Relaxed structures: Ia-3 Y2O3(110) on F-43m BP(110)

1 cell of Y2O3(110) on 6 of BP(110), with [1-11] along [1-1-4]; the film is strained by +4.8% and +4.8% in the plane and −3.3% along its normal. The learned potential PET-MAD placed the film on the substrate, for up to three pairs of terminations. DFT then relaxed up to 6 Å on each side of the interface, with the rest of the substrate held and the rest of the film rigid, and the same atoms of each slab alone.

The strained slab of Ia-3 Y2O3(110) alone (60 O and 40 Y atoms), relaxed in r2SCAN+rVV10:
100
Lattice="3.201 9.0539 0 -9.6031 0 0 0 0 30.24" pbc="T T F"
O -1.171 7.253 6.816
O -4.147 5.125 6.883
Y -6.327 5.356 7.049
O -1.563 1.039 7.091
O 1.02 4.735 7.146
Y -0.241 2.795 7.204
Y -3.339 7.277 7.197
Y -3.693 0.241 7.346
O -5.994 0.389 7.408
O -5.798 7.372 7.415
Y -0.37 6.004 8.467
O -8.732 1.695 8.631
O -1.297 3.805 8.747
O -5.994 4.095 8.73
Y 2.717 8.811 8.725
Y -3.638 4.185 8.826
O -4.036 1.902 8.935
Y -6.37 1.789 9.035
O -2.682 6.37 9.047
O 0.462 8.155 8.976
O -5.991 7.315 10.345
O 0.664 5.246 10.414
Y 0.051 2.955 10.476
O -5.794 0.193 10.584
Y -3.423 0.549 10.669
O -1.065 0.88 10.723
Y -6.635 5.078 10.69
O -4.329 4.889 10.895
Y -3.697 7.186 10.88
O -7.326 2.807 10.957
Y 2.74 8.298 12.243
O -4.13 1.983 12.289
O -0.959 3.716 12.289
O 0.328 8.229 12.408
Y -6.417 1.358 12.455
Y -0.047 5.934 12.46
O -2.337 6.346 12.507
O -7.246 6.052 12.628
O -4.558 8.466 12.626
Y -3.204 4.101 12.673
O -0.827 0.574 14.034
Y -3.223 0.745 14.046
O -7.506 2.691 13.962
O -4.535 5.223 14.178
Y -0.235 2.812 14.268
Y -3.437 7.338 14.267
O -5.536 0.403 14.357
Y -6.852 4.879 14.487
O 0.359 5.051 14.5
O -2.565 2.934 14.574
Y -6.869 1.522 15.86
O -2.315 6.211 15.907
O 0.373 8.626 15.906
O -4.539 8.334 16.026
Y -3.659 4.265 16.078
O -7.2 6.449 16.125
Y 2.776 8.744 16.076
O 0.488 1.911 16.246
O -5.94 3.64 16.245
Y -0.012 6.38 16.29
O -2.771 2.787 17.58
O -5.747 0.733 17.655
Y -3.186 7.479 17.665
O 0.602 4.741 17.791
Y -3.439 0.549 17.885
Y -6.637 5.075 17.885
O -4.272 5.411 17.979
O -1.13 0.364 18.117
Y -0.491 2.67 18.104
O -0.905 7.363 18.19
Y -3.65 3.766 19.471
O 2.275 6.535 19.509
O -4.198 8.249 19.518
O -6.1 3.697 19.642
Y -6.452 1.417 19.66
O -8.733 1.819 19.721
Y -0.036 5.871 19.675
O -1.344 3.949 19.833
O -4.035 1.509 19.877
Y -6.395 8.66 19.86
O -4.087 5.153 21.189
O -1.198 7.197 21.197
Y -6.487 5.289 21.299
O -1.327 0.758 21.42
Y -0.194 2.887 21.621
O 0.85 4.963 21.59
Y -3.488 7.361 21.567
O -6.059 0.553 21.722
Y -3.651 0.404 21.838
O -5.838 7.493 21.894
O -1.48 3.965 22.984
Y -0.646 6.118 22.999
O -6.034 4.073 23.064
Y -3.621 4.271 23.13
Y 2.679 8.856 23.136
O -8.646 1.554 23.153
O -4.16 2.001 23.242
Y -6.395 2.015 23.288
O 0.653 7.993 23.322
O -2.826 6.386 23.43

The interface (84 B, 60 O, 84 P and 40 Y atoms), relaxed in r2SCAN+rVV10:
268
Lattice="3.201 9.0539 0 -9.6031 0 0 0 0 53.76" pbc="T T F"
P -6.402 1.087 6.977
P -3.201 1.087 6.977
P 0.001 1.087 6.977
P -6.402 5.614 6.977
P -3.201 5.614 6.977
P 0 5.614 6.977
B -8.002 2.029 7.448
B -4.801 2.029 7.448
B -1.599 2.029 7.448
B -4.8 6.556 7.448
B -1.599 6.556 7.448
B 1.602 6.556 7.448
B -6.402 0.004 8.695
B -3.201 0.004 8.695
B 0 0.004 8.695
P -8.002 3.427 8.718
P -4.801 3.427 8.718
P -1.6 3.427 8.718
B -6.402 4.531 8.695
B -3.201 4.531 8.695
B 0 4.531 8.695
P -4.801 7.954 8.718
P -1.6 7.954 8.718
P 1.601 7.954 8.718
P -6.401 1.128 10.316
P -3.2 1.128 10.316
P 0.001 1.128 10.316
B -8.002 2.262 10.329
B -4.801 2.262 10.329
B -1.599 2.262 10.329
P -6.401 5.655 10.316
P -3.2 5.655 10.316
P 0.001 5.655 10.316
B -4.801 6.789 10.329
B -1.599 6.789 10.329
B 1.602 6.789 10.329
B -6.402 0 11.922
B -3.201 0 11.922
B 0 0 11.922
P -8.003 3.395 11.922
P -4.802 3.395 11.922
P -1.6 3.395 11.922
B -6.402 4.527 11.922
B -3.201 4.527 11.922
B 0 4.527 11.922
P -4.802 7.922 11.922
P -1.6 7.922 11.922
P 1.601 7.922 11.922
P -6.402 1.132 13.523
P -3.201 1.132 13.523
P 0 1.132 13.523
B -8.003 2.264 13.523
B -4.802 2.264 13.523
B -1.601 2.264 13.523
P -6.402 5.659 13.523
P -3.201 5.659 13.523
P 0 5.659 13.523
B -4.802 6.79 13.523
B -1.6 6.79 13.523
B 1.601 6.79 13.523
B -6.402 0 15.123
B -3.201 0 15.123
B 0 0 15.123
P -8.003 3.395 15.123
P -4.802 3.395 15.123
P -1.6 3.395 15.123
B -6.402 4.527 15.123
B -3.201 4.527 15.123
B 0 4.527 15.123
P -4.802 7.922 15.123
P -1.6 7.922 15.123
P 1.601 7.922 15.123
P -6.402 1.132 16.724
P -3.201 1.132 16.724
P 0 1.132 16.724
B -8.003 2.264 16.724
B -4.802 2.264 16.724
B -1.601 2.264 16.724
P -6.402 5.659 16.724
P -3.201 5.659 16.724
P 0 5.659 16.724
B -4.802 6.79 16.724
B -1.6 6.79 16.724
B 1.601 6.79 16.724
B -6.402 0 18.324
B -3.201 0 18.324
B 0 0 18.324
P -8.003 3.395 18.324
P -4.802 3.395 18.324
P -1.6 3.395 18.324
B -6.402 4.527 18.324
B -3.201 4.527 18.324
B 0 4.527 18.324
P -4.802 7.922 18.324
P -1.6 7.922 18.324
P 1.601 7.922 18.324
P -6.402 1.132 19.925
P -3.201 1.132 19.925
P 0 1.132 19.925
B -8.003 2.264 19.925
B -4.802 2.264 19.925
B -1.601 2.264 19.925
P -6.402 5.659 19.925
P -3.201 5.659 19.925
P 0 5.659 19.925
B -4.802 6.79 19.925
B -1.6 6.79 19.925
B 1.601 6.79 19.925
B -6.402 0 21.525
B -3.201 0 21.525
B 0 0 21.525
P -8.003 3.395 21.525
P -4.802 3.395 21.525
P -1.6 3.395 21.525
B -6.402 4.527 21.525
B -3.201 4.527 21.525
B 0 4.527 21.525
P -4.802 7.922 21.525
P -1.6 7.922 21.525
P 1.601 7.922 21.525
P -6.403 1.129 23.122
P -3.203 1.132 23.122
P 0 1.136 23.109
B -7.997 2.267 23.125
B -4.804 2.27 23.134
B -1.605 2.265 23.11
P -3.201 5.661 23.13
P -0.001 5.661 23.125
B -4.802 6.788 23.146
B -1.602 6.79 23.127
B 1.605 6.78 23.128
P -6.398 5.65 23.165
B -6.404 0.007 24.72
P -7.989 3.398 24.738
P -1.603 3.399 24.71
B -3.212 4.536 24.733
B 0.009 4.515 24.714
P -1.606 7.915 24.736
P 1.607 7.897 24.737
B -6.408 9.029 24.671
B 0.003 9.024 24.701
P -4.805 3.397 24.754
B -6.397 4.536 24.809
P -4.808 7.918 24.767
P 0.012 1.124 26.24
B -1.6 2.203 26.242
P -6.394 1.134 26.327
P -3.203 1.12 26.296
B -8.013 2.233 26.293
B -4.787 2.251 26.334
P 0.014 5.684 26.343
P -3.225 5.727 26.362
B -4.85 6.821 26.44
B -1.587 6.792 26.351
B 1.633 6.775 26.363
P -6.405 5.615 26.516
B 0.023 4.221 27.526
B -3.242 4.279 27.56
B 0.014 8.822 27.622
B -6.393 8.9 27.612
B -3.129 9.021 27.783
P -1.625 3.325 27.869
P -8.056 3.2 28.034
P -4.785 3.275 28.047
P -1.584 7.891 28.023
P 1.644 7.942 28.063
P -4.738 8.091 28.051
B -6.465 4.372 28.257
O -4.756 7.495 29.545
O -6.558 4.84 29.593
Y -2.978 2.544 30.308
Y -6.02 0.04 30.394
Y -0.097 4.352 30.421
O -2.192 4.753 30.521
Y -6.856 6.804 30.521
O -3.979 0.619 30.751
O -0.948 2.277 30.806
O 0.645 6.364 30.848
O -7.061 1.369 31.74
Y -3.464 5.649 31.934
O -4.161 3.413 31.965
Y -6.398 3.546 32.082
O -2.53 7.76 32.135
Y 0.015 8.06 32.071
O 2.301 8.452 32.053
Y 0.232 1.432 32.332
O 0.953 3.731 32.338
O -5.798 5.841 32.271
Y -6.195 0.332 33.723
O -2.503 4.933 33.751
O 0.694 6.661 33.824
O -3.824 0.392 33.906
Y -3.394 2.671 33.943
Y -6.667 7.279 33.916
O -1.116 2.302 34.008
O -8.48 0.157 34.092
O -5.85 2.605 34.052
Y -0.224 4.544 34.13
O -5.551 5.944 35.419
Y -0.231 7.889 35.504
O -2.626 8.061 35.492
O 1.081 3.412 35.636
Y -0.017 1.297 35.724
Y -3.218 5.823 35.726
O 2.082 8.232 35.815
Y -6.205 3.756 35.945
O -3.813 3.584 35.958
O -0.889 5.701 36.031
Y -6.188 7.112 37.318
O -3.827 0.009 37.364
O -1.139 2.423 37.365
O -8.518 0.301 37.484
Y 0.205 4.37 37.535
Y -3.028 8.944 37.533
O -5.857 2.185 37.583
Y -3.442 2.254 37.748
O -7.117 4.995 37.703
O -3.942 6.723 37.704
O -0.683 5.848 39.037
Y -0.267 1.155 39.123
O 2.293 7.902 39.113
O -4.056 3.893 39.249
Y -6.42 3.559 39.343
Y -0.014 8.085 39.342
O 0.818 3.224 39.437
O -2.549 1.272 39.648
Y -2.963 5.965 39.562
O -2.324 8.271 39.575
Y 0.208 4.864 40.937
O -8.896 0.392 40.983
O -5.726 2.124 40.983
Y -3.438 2.75 41.15
O -6.983 4.932 41.102
O -4.318 6.815 41.201
Y -6.608 7.228 41.154
O -2.097 4.695 41.32
O 0.592 7.11 41.322
Y -6.652 0.006 41.367
O -2.378 1.406 42.647
Y -6.642 3.366 42.733
O 0.575 3.538 42.714
Y -0.01 1.303 42.926
Y -3.211 5.837 42.948
O -2.111 7.952 42.886
O -4.332 3.727 43.022
Y 0.211 8.319 43.135
O 2.58 8.129 43.196
O -7.292 1.163 43.267
Y -3.027 2.65 44.582
O -7.069 4.598 44.563
O -4.347 6.968 44.64
O -2.136 4.813 44.678
Y 0.148 4.43 44.789
O -0.73 2.223 44.886
O 0.566 6.763 44.87
Y -2.984 8.878 44.898
O -3.898 0.459 44.983
Y -6.65 6.908 45.157
O -7.172 1.326 46.212
O -4.212 3.465 46.213
Y -3.587 5.691 46.28
Y -6.438 3.677 46.419
Y -0.03 8.098 46.418
O -2.132 7.44 46.537
O 2.22 8.633 46.483
Y 0.352 1.506 46.579
O 0.859 3.638 46.727
O -5.739 5.731 46.8

The strained slab of Ia-3 Y2O3(110) alone (60 O and 40 Y atoms), relaxed in r2SCAN+rVV10:
100
Lattice="3.201 9.0539 0 -9.6031 0 0 0 0 30.24" pbc="T T F"
O -7.125 4.481 6.819
O -4.45 7.224 6.936
Y -2.825 2.569 6.978
O -2.091 4.677 7.018
O -4.012 0.601 7.109
Y 0.224 4.433 7.126
Y -2.955 8.84 7.118
O -0.759 2.235 7.18
Y -6.648 6.626 7.26
O 0.656 6.552 7.266
O -7.073 1.268 8.354
Y -3.439 5.689 8.415
O -4.096 3.38 8.525
Y 0.063 8.123 8.63
Y -6.422 3.525 8.686
O 2.366 8.416 8.656
O -2.328 7.764 8.826
Y 0.236 1.39 8.947
O -5.81 5.738 9.049
O 0.906 3.693 9.061
Y -6.161 0.355 10.383
O -2.521 4.958 10.364
O 0.677 6.679 10.405
O -3.791 0.428 10.519
O -1.145 2.282 10.589
Y -3.413 2.715 10.584
Y -6.671 7.282 10.568
O -8.482 0.184 10.728
O -5.821 2.568 10.722
Y -0.267 4.566 10.774
O -5.558 5.965 12.049
Y -0.238 7.911 12.133
O -2.634 8.082 12.121
O 1.074 3.434 12.265
Y -0.024 1.319 12.354
Y -3.226 5.844 12.355
O 2.075 8.254 12.444
O -3.82 3.605 12.587
Y -6.212 3.777 12.574
O -0.896 5.722 12.661
Y -6.195 7.134 13.948
O -3.834 0.03 13.993
O -1.146 2.445 13.994
O -8.525 0.323 14.114
O -5.864 2.207 14.212
Y 0.198 4.391 14.165
Y -3.036 8.966 14.163
O -7.124 5.016 14.332
O -3.949 6.745 14.333
Y -3.449 2.276 14.378
O -0.69 5.869 15.667
O 2.286 7.923 15.742
Y -0.275 1.177 15.752
O -4.063 3.915 15.878
Y -6.427 3.581 15.972
Y -0.022 8.107 15.972
O 0.811 3.245 16.066
Y -2.97 5.986 16.191
O -2.331 8.292 16.204
O -2.556 1.293 16.278
O -8.904 0.413 17.612
O -5.733 2.146 17.613
Y 0.201 4.885 17.567
O -6.99 4.954 17.732
Y -3.446 2.771 17.779
O -4.325 6.837 17.83
Y -6.615 7.249 17.783
O -2.104 4.716 17.949
Y -6.659 0.028 17.996
O 0.584 7.131 17.952
O -2.385 1.428 19.277
O 0.568 3.56 19.343
Y -6.649 3.387 19.363
O -2.118 7.973 19.516
Y -0.017 1.324 19.556
Y -3.218 5.859 19.578
O -4.34 3.748 19.651
O 2.573 8.15 19.826
Y 0.204 8.34 19.765
O -7.299 1.185 19.897
Y -3.035 2.671 21.211
O -7.077 4.62 21.192
O -2.144 4.835 21.308
O -4.354 6.989 21.269
Y 0.141 4.452 21.419
O -0.738 2.245 21.516
O 0.559 6.784 21.5
Y -2.992 8.899 21.528
O -3.905 0.48 21.613
Y -6.657 6.929 21.787
O -7.18 1.347 22.842
O -4.219 3.486 22.842
Y -3.594 5.712 22.909
Y -6.445 3.698 23.049
Y -0.037 8.12 23.048
O 2.213 8.654 23.112
Y 0.345 1.527 23.209
O -2.14 7.462 23.167
O 0.852 3.659 23.356
O -5.746 5.753 23.429
